Relaxed structures: Si0.875Sn0.125/Si0.125Ge0.875 on Ge(001)

Each layer is strained to the substrate's lattice, and an alloy is one quasirandom cell.

A superlattice of the two layers (Ge41Si50Sn5), relaxed in r2SCAN:
96
Lattice="7.9903 0 0 0 7.9903 0 0 0 33.2924" pbc="T T T"
Si 4.005 0.021 0.749
Si 4.008 3.964 0.706
Si 7.982 4.028 0.696
Si 7.986 7.944 0.729
Si 1.987 4.014 1.982
Si 1.985 7.958 2.041
Si 6.01 4.002 2.051
Si 6.012 7.969 2.072
Si 1.879 2.02 3.245
Si 6.116 1.994 3.351
Si 2.015 5.952 3.381
Si 5.982 5.982 3.432
Si 0.059 2.014 4.722
Sn 3.944 2.01 4.727
Si 0.029 5.964 4.708
Si 3.97 5.955 4.783
Si 0.141 7.97 5.989
Si 0.034 4.007 6.092
Si 3.845 7.878 6.137
Si 3.977 4.078 6.239
Sn 6.03 0.068 7.432
Si 6.04 3.941 7.435
Si 1.962 4.029 7.538
Si 1.947 7.947 7.531
Si 1.884 1.999 8.806
Si 6.121 2.128 8.901
Si 1.969 5.985 8.95
Sn 5.996 5.887 9.061
Si 0.034 2.032 10.298
Sn 3.977 2.028 10.308
Si 0.139 5.982 10.417
Si 3.842 5.974 10.438
Si 0.026 0.007 11.653
Si 0.054 4.007 11.704
Si 3.944 4.09 11.847
Si 3.967 7.905 11.785
Si 6.04 4.038 13.044
Si 6.033 7.957 13.012
Si 1.954 -0.001 13.068
Si 1.949 4.007 13.134
Si 6.111 1.988 14.291
Si 1.876 1.985 14.366
Si 1.958 6.015 14.447
Si 6.031 6.013 14.427
Si 3.995 6.012 15.732
Sn 4.01 1.989 15.752
Si 7.974 1.962 15.756
Si 7.987 6.033 15.803
Ge 7.981 3.988 17.117
Si 0.013 0.01 17.155
Ge 4.002 4.126 17.199
Ge 3.974 7.869 17.238
Ge 1.979 4.015 18.568
Ge 6.009 4.021 18.585
Si 1.954 7.976 18.554
Ge 6.032 7.972 18.574
Ge 2.024 1.97 19.949
Ge 5.961 1.998 19.98
Ge 1.954 6.026 19.974
Ge 6.031 5.999 20.016
Ge 0.004 1.996 21.368
Si 3.987 1.992 21.367
Ge 0.007 5.998 21.45
Ge 3.985 6.002 21.367
Ge 0.001 0.025 22.825
Ge 3.993 0.03 22.77
Ge 0.005 3.974 22.82
Ge 3.988 3.968 22.766
Ge 2.011 0.016 24.217
Ge 5.978 0.016 24.215
Ge 2.007 3.98 24.222
Ge 5.983 3.98 24.222
Ge 2 5.996 25.62
Ge 5.993 6.001 25.628
Ge 2.027 1.994 25.657
Ge 5.966 1.989 25.665
Si 3.99 1.992 27.04
Ge 3.991 5.996 27.039
Ge 0.008 1.966 27.063
Ge 0.008 6.022 27.063
Ge 3.965 0.031 28.437
Ge 3.994 3.96 28.418
Si 0.031 0.005 28.469
Ge 0.003 3.987 28.456
Si 1.984 0.01 29.83
Ge 6.01 0.012 29.814
Ge 2.012 3.978 29.859
Ge 5.98 3.976 29.852
Ge 2.013 6.024 31.216
Ge 5.978 6.002 31.218
Ge 2.02 1.958 31.269
Ge 5.973 1.98 31.281
Ge 7.984 5.997 32.608
Ge -0.001 1.982 32.69
Si 3.999 1.976 32.672
Ge 4.003 6.005 32.668
